Relaxed surfaces of Ca4GeO6 (R-3c)

Miller indices refer to the conventional cell with roughly a = 9.2 Å, c = 11.2 Å. A slab's termination, or an adsorbate's site, needn't be the most stable one. Unless it was free, the lattice is the bulk crystal's, which may come from another functional.

A (11-20) slab (24 Ca, 6 Ge and 36 O atoms), relaxed in r2SCAN:
66
Lattice="6.4783 0 0 -0.115 9.1202 0 0 0 27.5528" pbc="T T F"
O 0.402 5.563 7.665
O 2.665 8.117 7.665
Ca 0.89 0.652 7.76
Ca 2.292 3.908 7.76
Ca 4.772 6.84 8.107
O 2.83 1.695 8.268
O 0.351 2.865 8.268
O 5.23 0.004 8.548
O 4.43 4.556 8.548
Ca 4.83 2.28 9.007
Ge 6.338 4.566 9.122
Ca 1.533 6.84 9.144
Ge 3.207 9.115 9.122
O 1.737 4.626 9.834
O 1.33 9.055 9.834
O 6.003 6.197 10.131
O 3.542 7.483 10.131
Ca 1.591 2.28 10.511
O 3.803 1.015 10.666
O 5.857 3.545 10.666
Ca 3.883 5.154 10.857
Ca 5.662 8.526 10.857
Ca 0.65 5.196 12.08
Ca 2.416 8.484 12.08
O 0.456 1.085 12.241
O 2.725 3.475 12.241
Ca 4.83 2.28 12.458
O 2.8 6.161 12.767
O 0.266 7.519 12.767
O 5.02 4.623 13.189
O 4.525 9.057 13.189
Ca 4.772 6.84 13.722
Ge 0 0 13.776
Ca 1.591 2.28 13.831
Ge 3.182 4.56 13.776
O 1.839 0.063 14.364
O 1.343 4.497 14.364
O 6.097 1.601 14.786
O 3.563 2.959 14.786
Ca 1.533 6.84 15.095
O 3.638 5.646 15.312
O 5.907 8.035 15.312
Ca 3.947 0.636 15.472
Ca 5.713 3.924 15.472
Ca 0.701 0.594 16.696
Ca 2.481 3.966 16.696
O 0.506 5.575 16.887
O 2.56 8.105 16.887
Ca 4.772 6.84 17.041
O 2.821 1.637 17.422
O 0.36 2.923 17.422
O 5.033 0.066 17.719
O 4.627 4.495 17.719
Ge 3.156 0.005 18.431
Ca 4.83 2.28 18.408
Ge 0.026 4.555 18.431
Ca 1.533 6.84 18.546
O 1.933 4.564 19.004
O 1.133 9.116 19.004
O 6.012 6.256 19.284
O 3.533 7.425 19.284
Ca 1.591 2.28 19.446
Ca 4.072 5.212 19.792
Ca 5.473 8.468 19.792
O 3.698 1.003 19.887
O 5.961 3.557 19.887

A (10-10) slab (32 Ca, 8 Ge and 48 O atoms), relaxed in r2SCAN:
88
Lattice="9.2023 0 0 0 11.1207 0 0 0 25.4624" pbc="T T F"
O 3.647 4.512 7.706
O 5.556 10.072 7.706
O 8.748 0.949 7.865
Ca 4.862 2.678 7.946
O 0.455 6.509 7.865
Ca 4.34 8.238 7.946
Ca 1.521 0.66 8.585
Ca 7.681 6.22 8.585
O 6.176 4.326 8.654
O 3.026 9.886 8.654
Ca 1.621 4.926 8.773
Ca 7.582 10.486 8.773
Ca 7.907 2.644 8.943
Ca 1.296 8.204 8.943
Ge 4.564 5.403 8.957
Ge 4.638 10.964 8.957
O 6.127 1.128 9.152
O 3.584 1.318 9.177
O 3.075 6.688 9.152
O 5.618 6.878 9.177
O 1.003 2.584 10.112
O 8.556 4.752 10.075
O 8.199 8.145 10.112
O 0.647 10.312 10.075
O 4.206 4.589 10.507
O 4.997 10.15 10.507
O 7.745 2.505 11.29
Ca 6.377 4.455 11.25
O 1.457 8.066 11.29
Ca 2.825 10.015 11.25
Ca 3.03 2.844 11.427
Ge 0.078 3.655 11.432
Ca 6.172 8.405 11.427
Ge 9.124 9.215 11.432
Ca 0.08 0.876 11.496
Ca 5.978 0.951 11.478
Ca 9.123 6.436 11.496
Ca 3.225 6.511 11.478
O 1.562 4.832 11.6
O 7.641 10.392 11.6
O 3.653 0.828 12.645
O 5.325 2.966 12.624
O 5.549 6.388 12.645
O 3.877 8.526 12.624
O 0.724 2.594 12.838
O 8.254 4.733 12.817
O 8.478 8.155 12.838
O 0.948 10.293 12.817
O 6.163 0.728 13.863
O 3.04 6.289 13.863
Ge 4.68 1.905 14.031
Ca 7.631 2.716 14.035
Ca 1.377 4.61 13.984
Ca 4.681 4.684 13.966
Ge 4.523 7.466 14.031
Ca 1.571 8.277 14.035
Ca 4.521 10.245 13.966
Ca 7.826 10.17 13.984
Ca 1.776 1.105 14.212
O 3.144 3.055 14.173
Ca 7.427 6.666 14.212
O 6.058 8.615 14.173
O 8.807 0.971 14.955
O 0.395 6.531 14.955
O 3.955 0.808 15.388
O 5.605 2.976 15.351
O 5.248 6.369 15.388
O 3.598 8.536 15.351
O 8.186 4.243 16.285
O 1.526 4.432 16.31
O 1.017 9.803 16.285
O 7.676 9.993 16.31
Ge 9.165 0.157 16.506
Ca 3.305 2.916 16.519
Ge 0.037 5.717 16.506
Ca 5.897 8.477 16.519
Ca 6.222 0.635 16.689
Ca 2.981 6.195 16.689
O 1.575 1.234 16.808
O 7.627 6.795 16.808
Ca 6.122 4.9 16.877
Ca 3.08 10.461 16.877
Ca 0.261 2.882 17.517
Ca 8.941 8.443 17.517
O 4.147 4.612 17.598
O 5.056 10.172 17.598
O 8.248 1.049 17.757
O 0.955 6.609 17.757

A (10-11) slab (16 Ca, 4 Ge and 24 O atoms), relaxed in r2SCAN with the first 16 atoms held:
44
Lattice="6.4783 0 0 -0.0575 6.4781 0 0 0 27.3022" pbc="T T F"
Ge 6.306 6.362 11.474
O 5.856 4.518 11.83
O 1.667 6.002 11.937
Ca 4.715 2.391 12.199
O 2.617 3.466 12.872
Ca 1.476 1.489 13.093
Ca 3.784 5.622 13.093
O 5.987 0.33 13.314
Ca 0.545 4.72 13.988
O 3.443 1.257 14.25
O 4.906 3.56 14.357
Ge 3.067 3.094 14.713
O 1.227 2.628 15.069
O 2.69 4.93 15.176
Ca 5.589 1.468 15.438
O 0.146 5.858 16.111
Ca 0.596 4.491 7.754
O 3.706 1.296 8.002
O 5.038 3.597 8.023
Ge 3.252 2.968 8.429
O 1.388 2.533 8.487
O 2.658 4.759 8.645
Ca 5.759 1.571 8.974
O 0.188 5.9 9.551
Ca 2.379 0.559 9.724
Ca 4.633 4.853 9.825
O 3.561 2.823 10.249
Ca 1.492 3.821 10.821
O 4.548 0.262 11.032
O 0.361 1.714 11.097
Ca 2.303 0.588 16.329
Ca 4.677 4.729 16.263
O 3.516 2.741 16.515
Ca 1.393 3.795 17.275
O 4.401 0.176 17.388
O 0.26 1.714 17.599
Ge 6.203 6.309 18.042
O 5.665 4.488 18.342
Ca 4.583 2.291 18.481
O 1.577 6.109 18.527
O 2.695 3.242 19.299
Ca 3.669 5.375 19.3
O 5.629 0.489 19.705
Ca 1.194 1.625 19.66

A (01-11) slab (40 Ca, 10 Ge and 60 O atoms), relaxed in r2SCAN with the first 38 atoms held:
110
Lattice="9.2023 0 0 -4.6012 13.6814 0 0 0 25.8858" pbc="T T F"
Ca -2.936 11.085 10.969
O 1.56 2.115 11.079
Ge 0 11.971 11.323
O 3.041 8.144 11.568
Ca 2.936 12.857 11.678
O -0.979 5.677 11.829
O 8.224 1.529 11.898
Ca 0 3.603 11.863
Ca 3.33 3.603 11.863
O -0.582 10.211 11.866
O 4.02 10.676 11.861
Ca -1.665 8.031 12.048
O -1.56 12.743 12.159
Ge 4.601 8.917 12.403
O 1.56 5.09 12.647
Ca 1.665 9.803 12.758
Ca 1.271 0.549 12.943
Ca 4.601 0.549 12.943
O 5.58 2.623 12.908
O 5.183 7.157 12.945
O 0.582 7.622 12.941
O 0.979 12.156 12.978
Ca 6.266 4.977 13.128
O -3.041 9.689 13.239
Ge 0 5.863 13.483
O 3.041 2.036 13.727
Ca 2.936 6.749 13.837
O -0.582 4.103 14.025
O 4.02 4.568 14.02
Ca -1.271 11.176 14.023
Ca 4.601 11.176 14.023
O 3.623 13.251 13.988
O 3.623 9.102 14.057
Ca 7.537 1.923 14.208
O -1.56 6.635 14.318
Ge 4.601 2.809 14.562
O -3.041 12.664 14.807
Ca 1.665 3.695 14.917
O -0.878 8.701 7.335
O 3.636 4.307 7.625
Ca 8.115 2.249 7.777
O 0.224 5.734 7.912
Ca 2.778 6.379 7.888
O 2.845 11.523 8.042
O 6.343 3.396 8.149
Ge -0.081 7.438 8.194
Ca 4.707 12.55 8.312
O 0.972 1.259 8.527
O 4.403 7.588 8.497
Ca 6.243 8.707 8.482
Ge 4.788 3.841 8.831
Ca 1.389 12.784 8.821
O 1.442 8.109 8.86
O 5.563 10.707 8.896
Ca 1.864 3.465 8.966
O 7.655 0.686 9.304
Ca -0.021 9.915 9.368
Ca -1.566 5.175 9.5
Ca 3.417 9.769 9.451
O -0.869 11.987 9.633
O 4.03 2.466 9.691
O -0.487 3.188 9.701
O -1.092 7.491 9.706
Ca 2.892 0.43 9.986
O 2.693 5.259 10.049
Ge 0.039 1.297 10.212
O 5.529 4.63 10.337
Ca 4.511 6.716 10.534
O 1.516 11.185 10.521
Ca 6.283 2.12 10.643
O -4.017 13.29 10.684
O 5.278 0.09 10.86
Ca 1.301 6.771 10.92
O 5.669 8.717 10.855
Ca 5.86 8.052 14.937
O 5.242 1.02 15.026
O 0.584 1.534 15.123
O 1.02 6.124 15.086
Ca -0.039 8.12 15.095
O 0.872 10.225 15.174
O 6.128 3.618 15.335
Ca 1.697 12.594 15.374
Ge 4.574 13.504 15.742
Ca 2.851 0.641 15.851
O -1.683 9.654 15.968
O 3.687 7.196 16.093
O 4.042 11.665 16.158
O 3.727 2.826 16.251
Ca -1.26 4.822 16.282
O 7.656 0.589 16.47
Ca 4.577 4.857 16.519
Ca 2.961 9.733 16.508
O -0.569 12.261 16.496
Ge -0.05 10.31 16.828
Ca 6.022 1.993 17.031
O 0.903 4.221 17.03
O 6.211 6.662 17.102
Ca -2.975 11.465 17.058
O 1.114 0.009 17.265
Ca 1.638 6.271 17.313
O 0.346 8.407 17.3
Ca 0.082 2.205 17.552
Ge 4.618 7.341 17.633
O 1.446 10.97 17.678
O 7.411 3.312 17.841
O 4.97 9.04 17.839
Ca -1.826 8.478 18.059
O 3.703 6.171 18.513
O -1.208 10.561 18.452
Ca 0.086 12.224 18.669
